Relaxed structures from a DFT study of these cases:
- dicarbonyl(cyclopentadienyl)(ethyl)ruthenium adsorbed on a full inhibitor layer of butanethiol (bound by BuSH → C4H9S* + ½ H2; 5.7 per nm²) on bare Ru(0001)
- the reaction RuCpEt(CO)2 → C9H9O2Ru* + H* (by C-H scission; RuCpEt(CO)2 = dicarbonyl(cyclopentadienyl)(ethyl)ruthenium) at a full inhibitor layer of butanethiol (bound by BuSH → C4H9S* + ½ H2; 5.7 per nm²) on bare Ru(0001)
- the reaction RuCpEt(CO)2 → Ru(C5H5)Et(CO)* + CO* (RuCpEt(CO)2 = dicarbonyl(cyclopentadienyl)(ethyl)ruthenium) at a full inhibitor layer of butanethiol (bound by BuSH → C4H9S* + ½ H2; 5.7 per nm²) on bare Ru(0001)
- the reaction [C4H9S]* + RuCpEt(CO)2 → Et* + [C4H9S]Ru(C5H5)(CO)2 (RuCpEt(CO)2 = dicarbonyl(cyclopentadienyl)(ethyl)ruthenium) at a full inhibitor layer of butanethiol (bound by BuSH → C4H9S* + ½ H2; 5.7 per nm²) on bare Ru(0001)
- dicarbonyl(cyclopentadienyl)(ethyl)ruthenium adsorbed on a full inhibitor layer of butanethiol (bound by BuSH → C4H9S* + ½ H2; 5.7 per nm²), less one molecule per cell, on bare Ru(0001)
- the reaction RuCpEt(CO)2 → C9H9O2Ru* + H* (by C-H scission; RuCpEt(CO)2 = dicarbonyl(cyclopentadienyl)(ethyl)ruthenium) at a full inhibitor layer of butanethiol (bound by BuSH → C4H9S* + ½ H2; 5.7 per nm²), less one molecule per cell, on bare Ru(0001)
- the reaction RuCpEt(CO)2 → Ru(C5H5)Et(CO)* + CO* (RuCpEt(CO)2 = dicarbonyl(cyclopentadienyl)(ethyl)ruthenium) at a full inhibitor layer of butanethiol (bound by BuSH → C4H9S* + ½ H2; 5.7 per nm²), less one molecule per cell, on bare Ru(0001)
- the reaction [C4H9S]* + RuCpEt(CO)2 → [C4H9S]Ru(C5H5)Et(CO)* + CO (RuCpEt(CO)2 = dicarbonyl(cyclopentadienyl)(ethyl)ruthenium) at a full inhibitor layer of butanethiol (bound by BuSH → C4H9S* + ½ H2; 5.7 per nm²), less one molecule per cell, on bare Ru(0001)

They can include metastable forms and reference structures, such as a clean host or a free molecule. Learned potentials proposed many of the starting structures, and made any amorphous part.

A slab (C32H72Ru100S8), relaxed in r2SCAN+rVV10 with the first 50 atoms held:
212
Lattice="13.485 0 0 -6.7425 11.6784 0 0 0 27.5" pbc="T T F"
Ru 0 1.557 6
Ru 2.697 1.557 6
Ru 5.394 1.557 6
Ru 8.091 1.557 6
Ru 10.788 1.557 6
Ru -1.349 3.893 6
Ru 1.348 3.893 6
Ru 4.045 3.893 6
Ru 6.742 3.893 6
Ru 9.439 3.893 6
Ru -2.697 6.229 6
Ru 0 6.229 6
Ru 2.697 6.229 6
Ru 5.394 6.229 6
Ru 8.091 6.229 6
Ru -4.046 8.564 6
Ru -1.349 8.564 6
Ru 1.348 8.564 6
Ru 4.045 8.564 6
Ru 6.742 8.564 6
Ru -5.394 10.9 6
Ru -2.697 10.9 6
Ru 0 10.9 6
Ru 2.697 10.9 6
Ru 5.394 10.9 6
Ru 1.348 0.779 8.126
Ru 4.045 0.779 8.126
Ru 6.742 0.779 8.126
Ru 9.439 0.779 8.126
Ru 12.136 0.779 8.126
Ru 0 3.114 8.126
Ru 2.697 3.114 8.126
Ru 5.394 3.114 8.126
Ru 8.091 3.114 8.126
Ru 10.788 3.114 8.126
Ru -1.349 5.45 8.126
Ru 1.348 5.45 8.126
Ru 4.045 5.45 8.126
Ru 6.742 5.45 8.126
Ru 9.439 5.45 8.126
Ru -2.697 7.786 8.126
Ru 0 7.786 8.126
Ru 2.697 7.786 8.126
Ru 5.394 7.786 8.126
Ru 8.091 7.786 8.126
Ru -4.046 10.121 8.126
Ru -1.349 10.121 8.126
Ru 1.348 10.121 8.126
Ru 4.045 10.121 8.126
Ru 6.742 10.121 8.126
Ru 8.105 1.55 10.23
Ru 5.391 1.555 10.243
Ru 10.793 1.555 10.228
Ru 9.449 3.891 10.248
Ru -2.702 6.236 10.242
Ru -0.002 6.222 10.235
Ru 5.394 6.237 10.239
Ru 8.083 6.235 10.247
Ru -4.046 8.572 10.235
Ru 4.051 8.565 10.234
Ru 6.743 8.563 10.245
Ru 0.011 10.904 10.241
Ru 0.014 1.549 10.254
Ru 2.681 1.559 10.255
Ru -1.353 3.885 10.252
Ru 1.36 3.887 10.261
Ru 4.042 3.889 10.265
Ru 6.731 3.897 10.253
Ru 2.693 6.229 10.268
Ru -1.351 8.552 10.25
Ru 1.353 8.558 10.252
Ru -5.387 10.911 10.262
Ru -2.702 10.904 10.264
Ru 2.705 10.907 10.253
Ru 5.4 10.902 10.252
Ru 1.345 0.778 12.312
Ru 4.023 0.764 12.328
Ru 6.775 0.774 12.291
Ru 9.419 0.758 12.329
Ru 12.183 0.752 12.335
Ru 0.002 3.126 12.335
Ru 5.405 3.097 12.321
Ru 10.793 3.113 12.32
Ru 8.086 3.154 12.288
Ru -1.331 5.442 12.293
Ru 4.044 5.429 12.324
Ru 9.465 5.431 12.304
Ru 1.328 5.483 12.314
Ru 6.763 5.45 12.321
Ru -2.681 7.762 12.318
Ru 0.008 7.812 12.319
Ru 2.699 7.767 12.327
Ru 5.428 7.77 12.321
Ru 8.077 7.8 12.315
Ru -1.345 10.117 12.295
Ru 1.333 10.114 12.323
Ru 4.06 10.125 12.317
Ru -4.055 10.161 12.347
Ru 6.754 10.165 12.289
Ru 2.696 3.131 12.361
S 10.809 1.5 14.013
S -4.047 8.555 14.008
S 4.081 8.558 14.003
S 5.45 1.342 14.052
S -0.181 4.635 14.149
S 7.994 4.617 14.113
S 0.093 9.276 14.13
S 3.637 4.2 14.273
H -2.179 4.018 15.321
H -1.904 5.76 15.386
H 2.257 5.854 15.413
H 1.613 7.987 15.422
H 6.205 3.991 15.55
C -1.429 4.786 15.529
H 6.328 7.804 15.538
H -1.493 11.23 15.587
C 5.587 0.581 15.725
C 7.286 4.007 15.711
C 2.661 4.878 15.689
C 0.689 8.498 15.704
H 11.392 0.025 15.778
C 11.203 1.102 15.77
H 7.643 2.98 15.826
H 1.824 4.191 15.819
C -4.292 8.441 15.825
C 4.348 8.523 15.825
H 6.239 9.529 15.832
H 6.654 0.565 15.961
H 12.147 1.62 15.971
H 8.691 7.482 15.979
H -0.058 7.743 15.966
H -4.984 9.25 16.068
H 3.886 7.596 16.174
C 5.827 8.563 16.152
H 3.793 9.372 16.231
H -2.342 7.719 16.344
H 3.758 1.477 16.4
H -2.494 9.466 16.412
H 9.19 0.958 16.499
H 1.596 10.279 16.487
H 9.879 2.568 16.613
C -3.019 8.53 16.637
C 10.111 1.504 16.739
H 7.355 5.909 16.695
C 4.782 1.333 16.762
H 4.33 5.653 16.816
C 0.9 9.499 16.823
H 5.214 2.33 16.89
C -0.802 4.65 16.899
C 3.51 4.935 16.947
C 7.694 4.883 16.876
H 8.789 4.922 16.942
H -0.291 3.683 16.981
H -0.029 5.417 17.028
H -0.045 10.005 17.047
H 3.983 3.963 17.11
C 6.108 8.32 17.633
H 7.191 8.24 17.776
H 10.896 3.999 17.902
H -2.366 5.732 17.902
H 2.062 6.176 17.94
H 5.694 7.346 17.916
H 2.396 8.365 17.879
C -1.833 4.782 18.016
H -2.502 11.337 17.998
C 4.765 0.614 18.108
C -3.328 8.438 18.131
C 1.429 8.834 18.091
C 10.528 1.222 18.181
C 7.116 4.383 18.198
H 6.025 4.459 18.163
C 2.672 5.299 18.17
H 10.711 0.149 18.29
H 7.344 3.317 18.309
H -3.901 7.521 18.32
H 5.955 10.383 18.277
H 5.794 0.369 18.402
H 11.49 1.71 18.379
H 1.965 4.485 18.365
H 0.754 8.02 18.375
H -3.985 9.269 18.414
H 4.472 9.455 18.514
C 5.562 9.401 18.556
H -1.42 7.616 18.739
H 3.089 1.726 18.92
H -1.512 9.372 18.86
H 8.517 1.256 18.994
C -2.078 8.448 18.999
H 2.27 10.61 19.004
C 4.108 1.447 19.2
C 9.501 1.684 19.204
H 9.397 2.771 19.194
H 7.392 6.214 19.33
H 4.172 6.421 19.269
C 1.576 9.805 19.253
H 4.668 2.371 19.367
C -1.209 4.697 19.402
C 7.648 5.154 19.399
C 3.5 5.571 19.419
H -0.697 3.742 19.543
H 8.739 5.084 19.456
H -0.469 5.489 19.549
H 0.618 10.266 19.507
H 5.839 9.213 19.596
H 4.116 4.708 19.682
H 4.061 0.909 20.148
H -2.324 8.36 20.059
H 1.954 9.304 20.147
H 9.783 1.385 20.216
H -1.961 4.792 20.189
H 7.239 4.772 20.337
H 2.864 5.799 20.277

A slab (C41H82O2Ru101S8), relaxed in r2SCAN+rVV10 with the first 50 atoms held:
234
Lattice="13.485 0 0 -6.7425 11.6784 0 0 0 30" pbc="T T F"
Ru 0 1.557 6
Ru 2.697 1.557 6
Ru 5.394 1.557 6
Ru 8.091 1.557 6
Ru 10.788 1.557 6
Ru -1.349 3.893 6
Ru 1.348 3.893 6
Ru 4.045 3.893 6
Ru 6.742 3.893 6
Ru 9.439 3.893 6
Ru -2.697 6.229 6
Ru 0 6.229 6
Ru 2.697 6.229 6
Ru 5.394 6.229 6
Ru 8.091 6.229 6
Ru -4.046 8.564 6
Ru -1.349 8.564 6
Ru 1.348 8.564 6
Ru 4.045 8.564 6
Ru 6.742 8.564 6
Ru -5.394 10.9 6
Ru -2.697 10.9 6
Ru 0 10.9 6
Ru 2.697 10.9 6
Ru 5.394 10.9 6
Ru 1.348 0.779 8.126
Ru 4.045 0.779 8.126
Ru 6.742 0.779 8.126
Ru 9.439 0.779 8.126
Ru 12.136 0.779 8.126
Ru 0 3.114 8.126
Ru 2.697 3.114 8.126
Ru 5.394 3.114 8.126
Ru 8.091 3.114 8.126
Ru 10.788 3.114 8.126
Ru -1.349 5.45 8.126
Ru 1.348 5.45 8.126
Ru 4.045 5.45 8.126
Ru 6.742 5.45 8.126
Ru 9.439 5.45 8.126
Ru -2.697 7.786 8.126
Ru 0 7.786 8.126
Ru 2.697 7.786 8.126
Ru 5.394 7.786 8.126
Ru 8.091 7.786 8.126
Ru -4.046 10.121 8.126
Ru -1.349 10.121 8.126
Ru 1.348 10.121 8.126
Ru 4.045 10.121 8.126
Ru 6.742 10.121 8.126
Ru 5.39 1.55 10.244
Ru 8.094 1.55 10.213
Ru 10.797 1.556 10.215
Ru 1.355 3.883 10.245
Ru 9.447 3.888 10.245
Ru -2.7 6.23 10.227
Ru -0.002 6.222 10.222
Ru 5.4 6.242 10.237
Ru 8.082 6.238 10.249
Ru -4.045 8.567 10.23
Ru -1.335 8.556 10.225
Ru 1.354 8.557 10.242
Ru 4.056 8.569 10.234
Ru 0.012 10.906 10.238
Ru 2.717 10.897 10.233
Ru -0.011 1.544 10.291
Ru 2.68 1.555 10.27
Ru -1.353 3.877 10.267
Ru 4.043 3.887 10.257
Ru 6.733 3.898 10.252
Ru 2.695 6.23 10.254
Ru 6.742 8.57 10.264
Ru -5.393 10.903 10.283
Ru -2.702 10.9 10.258
Ru 5.4 10.933 10.3
Ru 4.052 0.762 12.32
Ru 6.777 0.78 12.293
Ru 9.425 0.766 12.26
Ru 2.697 3.148 12.335
Ru 5.4 3.098 12.313
Ru 8.08 3.145 12.291
Ru 10.771 3.11 12.318
Ru 4.047 5.426 12.305
Ru 6.766 5.449 12.325
Ru 9.462 5.425 12.29
Ru -1.351 5.471 12.299
Ru 1.354 5.477 12.28
Ru -2.665 7.757 12.267
Ru 0.012 7.816 12.3
Ru 2.697 7.759 12.314
Ru 5.418 7.765 12.326
Ru 8.109 7.79 12.318
Ru -4.018 10.12 12.316
Ru -1.338 10.109 12.286
Ru 1.35 10.113 12.308
Ru 4.03 10.102 12.331
Ru 6.771 10.117 12.328
Ru 1.38 0.77 12.361
Ru -0.013 3.224 12.38
Ru 12.186 0.714 12.733
H -0.58 2.091 13.505
S -3.926 8.359 14.039
S 4.036 8.498 14.034
S 5.446 1.344 14.075
S 10.46 1.528 14.101
S 7.96 4.593 14.137
S 0.089 9.301 14.104
C -0.006 0.091 14.219
S -0.33 4.688 14.203
S 3.594 4.24 14.261
H 1.288 1.896 14.714
H 6.111 9.659 14.742
C 1.136 0.825 14.767
C 6.828 10.455 14.852
H 8.609 0.645 15.269
H -2.453 4.286 15.287
H 1.676 5.174 15.444
H 1.508 7.885 15.368
H -3.492 6.559 15.542
H 6.177 7.549 15.532
C -4.794 11.617 15.547
C 9.631 0.827 15.608
C -1.419 4.157 15.616
H 6.074 4.195 15.552
C 2.751 5.15 15.628
H 3.126 6.172 15.572
C 0.572 8.38 15.633
C -5.439 10.352 15.566
H -1.729 11.231 15.575
C 5.542 0.5 15.717
C 7.146 4.062 15.723
C -3.857 7.574 15.717
H 7.351 2.993 15.815
H -1.236 3.089 15.76
H -0.183 7.601 15.758
H 3.368 11.538 15.779
H 6.596 0.264 15.878
C 4.271 8.464 15.883
H 2.919 0.164 15.956
H 8.584 7.5 16.029
H -5.099 9.475 16.079
H 4.48 9.501 16.154
C 5.408 7.549 16.317
H 3.309 8.19 16.314
H 5.06 6.512 16.38
H 9.441 2.763 16.505
H 3.986 1.711 16.593
H -1.966 8.149 16.573
H -3.166 9.41 16.636
H 7.547 5.919 16.688
H -1.305 6.021 16.681
C -3.03 8.328 16.745
H 1.46 10.04 16.66
C 9.687 1.742 16.809
C 0.693 9.278 16.848
Ru 0.149 0.032 16.859
C 4.972 1.317 16.859
C 7.664 4.857 16.904
C -1.086 4.962 16.857
H 5.596 2.197 17.04
H 2.612 3.506 16.993
H 4.171 4.297 16.999
C 3.093 4.487 16.95
H 8.74 4.69 17.016
H -0.008 4.9 17.043
H -0.248 9.815 17.007
H 10.708 1.783 17.195
H 0.136 2.641 17.283
H 6.319 9.056 17.498
H 7.703 1.53 17.602
C 6.021 8.015 17.635
C 5.247 11.501 17.708
H 1.685 1.954 17.764
H 6.945 7.461 17.813
C 8.725 1.271 17.899
C 0.604 1.854 17.878
H 1.97 7.935 17.93
H -2.511 11.289 17.922
H 8.752 0.181 17.959
H 10.581 4.65 17.97
C 4.881 0.47 18.124
C -1.83 4.484 18.101
H 5.899 4.813 18.13
C 2.675 5.327 18.148
H 1.598 5.514 18.11
H 3.15 6.307 18.06
C 1.042 8.484 18.102
H -1.707 3.404 18.202
C 6.953 4.528 18.216
H -3.304 6.816 18.245
C -3.424 7.9 18.158
H 5.87 0.052 18.348
H 0.276 7.717 18.265
H -4.493 8.094 18.297
C -5.88 10.904 18.318
O 4.342 11.139 18.338
H 6.961 3.445 18.374
H 4.183 8.428 18.728
C 5.135 7.911 18.868
H 3.353 1.616 19.146
H 4.925 6.87 19.124
H -1.568 8.507 19.111
H 9.12 2.942 19.226
H 2.034 10.042 19.236
O -5.426 10.37 19.238
C 4.358 1.232 19.331
C 9.044 1.855 19.267
C 0.225 1.968 19.342
H -1.485 6.25 19.322
C -2.646 8.608 19.256
C 1.197 9.35 19.345
H -2.88 9.673 19.276
C -1.346 5.169 19.371
C 7.57 5.215 19.429
H 7.479 6.3 19.372
H -0.846 1.814 19.503
C 3.041 4.709 19.488
H -0.281 4.985 19.529
H 8.635 4.985 19.517
H 0.297 9.94 19.535
H 9.998 1.469 19.633
H 4.999 2.087 19.565
H 2.556 3.741 19.622
H 4.119 4.546 19.568
H 0.471 2.955 19.748
H 5.626 8.369 19.73
H 0.75 1.233 19.956
H 8.276 1.6 20.002
H 4.312 0.594 20.216
H -2.892 8.201 20.239
H 1.387 8.738 20.229
H -1.88 4.803 20.251
H 2.74 5.353 20.318
H 7.085 4.891 20.353

A slab (C41H82O2Ru101S8), relaxed in r2SCAN+rVV10 with the first 50 atoms held:
234
Lattice="13.485 0 0 -6.7425 11.6784 0 0 0 30" pbc="T T F"
Ru 0 1.557 6
Ru 2.697 1.557 6
Ru 5.394 1.557 6
Ru 8.091 1.557 6
Ru 10.788 1.557 6
Ru -1.349 3.893 6
Ru 1.348 3.893 6
Ru 4.045 3.893 6
Ru 6.742 3.893 6
Ru 9.439 3.893 6
Ru -2.697 6.229 6
Ru 0 6.229 6
Ru 2.697 6.229 6
Ru 5.394 6.229 6
Ru 8.091 6.229 6
Ru -4.046 8.564 6
Ru -1.349 8.564 6
Ru 1.348 8.564 6
Ru 4.045 8.564 6
Ru 6.742 8.564 6
Ru -5.394 10.9 6
Ru -2.697 10.9 6
Ru 0 10.9 6
Ru 2.697 10.9 6
Ru 5.394 10.9 6
Ru 1.348 0.779 8.126
Ru 4.045 0.779 8.126
Ru 6.742 0.779 8.126
Ru 9.439 0.779 8.126
Ru 12.136 0.779 8.126
Ru 0 3.114 8.126
Ru 2.697 3.114 8.126
Ru 5.394 3.114 8.126
Ru 8.091 3.114 8.126
Ru 10.788 3.114 8.126
Ru -1.349 5.45 8.126
Ru 1.348 5.45 8.126
Ru 4.045 5.45 8.126
Ru 6.742 5.45 8.126
Ru 9.439 5.45 8.126
Ru -2.697 7.786 8.126
Ru 0 7.786 8.126
Ru 2.697 7.786 8.126
Ru 5.394 7.786 8.126
Ru 8.091 7.786 8.126
Ru -4.046 10.121 8.126
Ru -1.349 10.121 8.126
Ru 1.348 10.121 8.126
Ru 4.045 10.121 8.126
Ru 6.742 10.121 8.126
Ru 5.39 1.547 10.249
Ru 8.092 1.543 10.218
Ru 10.791 1.553 10.232
Ru 1.358 3.88 10.238
Ru 6.735 3.893 10.247
Ru 9.452 3.884 10.237
Ru -2.697 6.231 10.228
Ru -0.002 6.217 10.216
Ru 5.4 6.241 10.242
Ru 8.083 6.237 10.244
Ru -4.045 8.565 10.234
Ru -1.34 8.556 10.228
Ru 1.355 8.554 10.233
Ru 4.056 8.568 10.24
Ru 0.009 10.906 10.241
Ru -0.008 1.54 10.272
Ru 2.685 1.55 10.256
Ru -1.358 3.871 10.265
Ru 4.046 3.89 10.252
Ru 2.698 6.23 10.252
Ru 6.742 8.574 10.266
Ru -5.394 10.904 10.283
Ru -2.703 10.898 10.257
Ru 2.717 10.906 10.256
Ru 5.4 10.927 10.3
Ru 1.368 0.791 12.338
Ru 4.061 0.76 12.323
Ru 6.757 0.776 12.299
Ru 9.425 0.78 12.3
Ru 2.713 3.136 12.313
Ru 5.402 3.109 12.309
Ru 8.092 3.114 12.282
Ru 10.78 3.123 12.305
Ru 4.045 5.436 12.317
Ru 6.788 5.44 12.313
Ru 9.458 5.426 12.293
Ru -1.331 5.461 12.29
Ru 1.349 5.479 12.288
Ru -2.668 7.746 12.288
Ru 0.013 7.809 12.28
Ru 2.711 7.765 12.314
Ru 5.427 7.756 12.33
Ru 8.106 7.793 12.317
Ru -4.021 10.116 12.319
Ru -1.337 10.094 12.293
Ru 1.354 10.098 12.304
Ru 4.034 10.099 12.328
Ru 6.775 10.135 12.345
Ru 0.002 3.196 12.356
Ru 12.115 0.717 12.717
H -1.172 2.34 13.363
S 5.452 1.242 14.14
S 8.053 4.584 14.081
S -0.159 4.719 14.146
S -3.965 8.358 14.059
S 4.048 8.438 14.057
S 0.034 9.273 14.089
C -0.02 0.194 14.158
S 3.661 4.121 14.221
S 10.38 1.062 14.355
H 1.363 1.978 14.568
C 1.16 0.919 14.681
H 6.001 9.841 14.789
C 6.782 10.585 14.814
H 2.63 10.681 15.111
C 1.965 0.009 15.447
H -1.864 3.594 15.441
H -2.085 5.35 15.405
H 1.056 7.58 15.426
H 6.283 3.977 15.54
H 9.513 6.478 15.52
H -0.708 7.488 15.486
C -1.357 4.554 15.573
H 2.261 5.565 15.601
C 0.145 8.165 15.575
C -5.485 10.476 15.561
H -1.853 11.075 15.566
C 3.251 11.433 15.599
H -0.137 11.47 15.641
C 5.603 0.218 15.67
C 2.678 4.564 15.73
C 7.162 4.61 15.697
C -4.221 7.526 15.697
H 1.838 3.869 15.765
H 6.824 5.643 15.823
H 3.745 6.889 15.82
H 2.936 0.231 15.857
H 8.186 7.58 15.873
C 3.936 7.961 15.856
H 4.216 10.99 15.855
H 6.053 7.918 16.068
H -5.171 9.609 16.106
H 3.053 8.476 16.246
H 8.254 0.406 16.706
H 8.276 3.089 16.721
C 5.192 8.266 16.653
H -3.342 9.217 16.735
Ru 0.203 0.346 16.753
C 9.34 0.356 16.839
H 4.483 4.996 16.813
H -2.416 7.746 16.847
H 5.305 9.346 16.771
C 5.373 1.044 16.919
H 4.396 1.534 16.862
C 8.023 4.147 16.852
C -0.69 4.694 16.928
H 8.974 4.692 16.85
H 0.052 5.498 16.897
C -3.439 8.131 16.852
C 0.145 8.94 16.874
H 0.951 9.681 16.856
H 9.674 1.386 16.975
H 6.117 1.848 16.967
C 3.554 4.435 16.962
H -0.787 9.501 16.96
H 3.859 3.392 17.076
H -0.14 3.78 17.175
H 1.833 2.329 17.372
C 12.358 1.438 17.471
H -2.164 5.983 17.782
H 10.934 4.29 17.929
H 5.081 6.522 17.892
H 2.506 0.812 17.974
C 1.609 1.436 17.961
C -1.73 5.004 18.004
H 1.189 7.405 17.957
C 5.218 7.596 18.028
H 2.564 10.207 17.972
O 11.587 2.055 18.071
H 2.638 5.972 18.149
H -0.547 7.327 18.092
C 0.294 8.024 18.082
H -2.046 11.073 18.118
H 4.038 11.115 18.121
C 2.95 11.224 18.082
C 5.446 0.194 18.183
H 6.357 3.833 18.179
C 7.314 4.366 18.186
C 2.857 4.903 18.236
C -4.127 7.823 18.181
H 8.353 8.258 18.158
C 6.766 10.925 18.198
H -0.326 11.37 18.217
H 1.888 4.403 18.325
H 7.066 5.429 18.283
H 9.216 6.74 18.272
H 6.219 7.723 18.451
H 3.18 8.067 18.639
C 4.198 8.123 19.028
O 6.725 10.233 19.124
H 8.409 2.867 19.301
H 4.401 9.162 19.283
H -3.238 9.434 19.326
C 9.209 0.153 19.389
H 8.129 0.318 19.386
C 1.23 1.796 19.384
H 0.325 2.401 19.433
C 8.145 3.923 19.38
H 9.077 4.489 19.444
C -1.177 4.993 19.422
C -3.375 8.351 19.392
C 0.355 8.757 19.415
C 5.234 0.989 19.461
H 4.234 1.427 19.485
H 5.959 1.803 19.544
C 3.677 4.646 19.493
H 4.633 5.174 19.466
H -0.278 5.609 19.509
H -2.387 7.895 19.474
H 1.227 9.408 19.475
H 9.696 1.113 19.564
H 3.901 3.583 19.599
H -0.532 9.376 19.565
H -0.916 3.98 19.729
H 2.026 2.374 19.866
H 1.063 0.908 19.997
H 4.227 7.543 19.952
H -1.912 5.373 20.135
H 0.411 8.051 20.247
H 2.699 11.183 20.237
H 5.34 0.357 20.345
H 7.604 4.065 20.318
H -3.918 8.144 20.316
H 3.143 4.967 20.389

A slab (C32H72Ru100S8), relaxed in r2SCAN+rVV10 with the first 50 atoms held:
212
Lattice="13.485 0 0 -6.7425 11.6784 0 0 0 27.5" pbc="T T F"
Ru 0 1.557 6
Ru 2.697 1.557 6
Ru 5.394 1.557 6
Ru 8.091 1.557 6
Ru 10.788 1.557 6
Ru -1.349 3.893 6
Ru 1.348 3.893 6
Ru 4.045 3.893 6
Ru 6.742 3.893 6
Ru 9.439 3.893 6
Ru -2.697 6.229 6
Ru 0 6.229 6
Ru 2.697 6.229 6
Ru 5.394 6.229 6
Ru 8.091 6.229 6
Ru -4.046 8.564 6
Ru -1.349 8.564 6
Ru 1.348 8.564 6
Ru 4.045 8.564 6
Ru 6.742 8.564 6
Ru -5.394 10.9 6
Ru -2.697 10.9 6
Ru 0 10.9 6
Ru 2.697 10.9 6
Ru 5.394 10.9 6
Ru 1.348 0.779 8.126
Ru 4.045 0.779 8.126
Ru 6.742 0.779 8.126
Ru 9.439 0.779 8.126
Ru 12.136 0.779 8.126
Ru 0 3.114 8.126
Ru 2.697 3.114 8.126
Ru 5.394 3.114 8.126
Ru 8.091 3.114 8.126
Ru 10.788 3.114 8.126
Ru -1.349 5.45 8.126
Ru 1.348 5.45 8.126
Ru 4.045 5.45 8.126
Ru 6.742 5.45 8.126
Ru 9.439 5.45 8.126
Ru -2.697 7.786 8.126
Ru 0 7.786 8.126
Ru 2.697 7.786 8.126
Ru 5.394 7.786 8.126
Ru 8.091 7.786 8.126
Ru -4.046 10.121 8.126
Ru -1.349 10.121 8.126
Ru 1.348 10.121 8.126
Ru 4.045 10.121 8.126
Ru 6.742 10.121 8.126
Ru 8.099 1.549 10.239
Ru 5.388 1.557 10.237
Ru 10.791 1.559 10.229
Ru -1.361 3.888 10.245
Ru 9.443 3.897 10.248
Ru -2.705 6.241 10.224
Ru -0.004 6.227 10.232
Ru 5.398 6.233 10.246
Ru 8.092 6.23 10.248
Ru -4.047 8.573 10.23
Ru 4.051 8.564 10.234
Ru 0.009 10.901 10.239
Ru 2.701 10.909 10.245
Ru 5.397 10.9 10.249
Ru 0.012 1.549 10.257
Ru 2.683 1.562 10.266
Ru 1.359 3.889 10.26
Ru 4.037 3.891 10.26
Ru 6.734 3.896 10.251
Ru 2.699 6.232 10.267
Ru -1.355 8.554 10.255
Ru 1.355 8.559 10.259
Ru 6.742 8.564 10.257
Ru -5.388 10.911 10.26
Ru -2.703 10.905 10.266
Ru 1.343 0.773 12.314
Ru 4.011 0.767 12.335
Ru 6.771 0.777 12.287
Ru 9.423 0.752 12.33
Ru 12.179 0.75 12.337
Ru -0.007 3.118 12.325
Ru 5.415 3.11 12.317
Ru 10.794 3.104 12.313
Ru 8.081 3.151 12.302
Ru -1.339 5.442 12.276
Ru 4.043 5.424 12.327
Ru 9.423 5.426 12.319
Ru 1.305 5.483 12.317
Ru 6.746 5.469 12.28
Ru -2.691 7.756 12.317
Ru 0.004 7.811 12.329
Ru 2.7 7.772 12.334
Ru 5.431 7.765 12.338
Ru 8.071 7.779 12.325
Ru -1.35 10.121 12.302
Ru 1.327 10.121 12.322
Ru 4.054 10.119 12.307
Ru -4.059 10.162 12.346
Ru 6.748 10.165 12.29
Ru 2.691 3.141 12.368
S 5.463 1.462 14.005
S 10.829 1.532 14.019
S -4.049 8.567 14
S 4.105 8.6 14.022
S -0.136 4.672 14.123
S 0.094 9.287 14.127
S 3.597 4.249 14.295
S 8.61 4.365 14.258
H 7.312 6.252 15.073
H 6.369 4.756 15.176
H 2.119 5.947 15.229
H -1.66 6.164 15.227
H -2.189 4.487 15.349
C 7.355 5.195 15.354
C -1.331 5.152 15.477
H 1.71 8.208 15.499
C 2.618 5.064 15.631
H 6.239 10.066 15.566
H 6.407 8.327 15.675
C 5.853 1.104 15.762
H 6.944 1.157 15.829
C 11.274 1.447 15.809
C -4.225 8.661 15.825
C 0.784 8.73 15.755
C 4.394 8.994 15.806
H 5.545 0.065 15.898
H 12.212 2.009 15.876
H 1.855 4.338 15.918
H 11.49 0.394 15.999
H -4.999 9.412 15.985
H 3.796 9.887 16.001
H 8.883 7.683 16.139
C 5.869 9.181 16.101
H 0.071 8.003 16.156
H -2.562 9.97 16.184
H 1.652 10.632 16.222
H -2.183 8.264 16.339
H 9.922 3.003 16.402
H 3.981 8.158 16.376
H 4.253 6.15 16.493
H 4.097 2.056 16.555
H 5.536 3.058 16.558
C -2.95 9.016 16.557
H 9.298 1.388 16.651
C 5.178 2.04 16.739
C 10.206 1.999 16.734
C 1.005 9.889 16.706
C 7.822 5.012 16.792
H 8.893 5.25 16.846
C 3.509 5.41 16.808
C -0.724 5.078 16.86
H 0.144 5.74 16.918
H 0.051 10.392 16.885
H 7.73 3.957 17.078
H -0.353 4.064 17.059
H 4.073 4.527 17.121
H 7.161 6.933 17.433
H 2.053 6.751 17.645
C 6.154 9.287 17.601
H 6.004 5.664 17.741
H -2.117 6.479 17.702
C 7.07 5.899 17.774
H 7.235 9.231 17.764
H 6.067 11.44 17.81
H -2.602 4.811 17.87
C -1.737 5.477 17.928
H 2.583 9.018 17.895
C 2.693 5.931 17.989
C 1.598 9.469 18.048
H 5.732 8.411 18.103
C -3.21 9.088 18.062
H 4.535 10.625 18.135
C 5.464 1.636 18.181
C 10.678 2.042 18.188
H 11.6 2.632 18.245
H 6.547 1.526 18.314
H 2.012 5.138 18.32
H -3.887 9.925 18.267
C 5.618 10.549 18.254
H 5.031 0.647 18.37
H -3.745 8.183 18.376
H 10.948 1.037 18.517
H 0.975 8.687 18.495
H -1.389 10.134 18.603
H 2.307 11.447 18.563
H -1.275 8.382 18.727
H 9.389 3.649 18.869
H 4.192 7.227 18.873
C -1.939 9.235 18.885
H 5.392 3.615 19.049
C 1.717 10.643 19.009
H 8.71 2.044 19.105
C 9.638 2.622 19.136
H 3.845 2.77 19.076
C 4.924 2.638 19.191
C 7.576 5.796 19.206
C 3.535 6.404 19.165
C -1.155 5.45 19.334
H 8.645 6.024 19.262
H 5.83 10.565 19.325
H 0.735 11.055 19.252
H -0.296 6.122 19.416
H -0.811 4.446 19.597
H 7.434 4.791 19.609
H 4.166 5.601 19.551
H 7.052 6.495 19.862
H 2.201 10.354 19.944
H 2.906 6.76 19.985
H -2.156 9.296 19.953
H -1.892 5.756 20.081
H 5.116 2.321 20.218
H 9.995 2.622 20.168
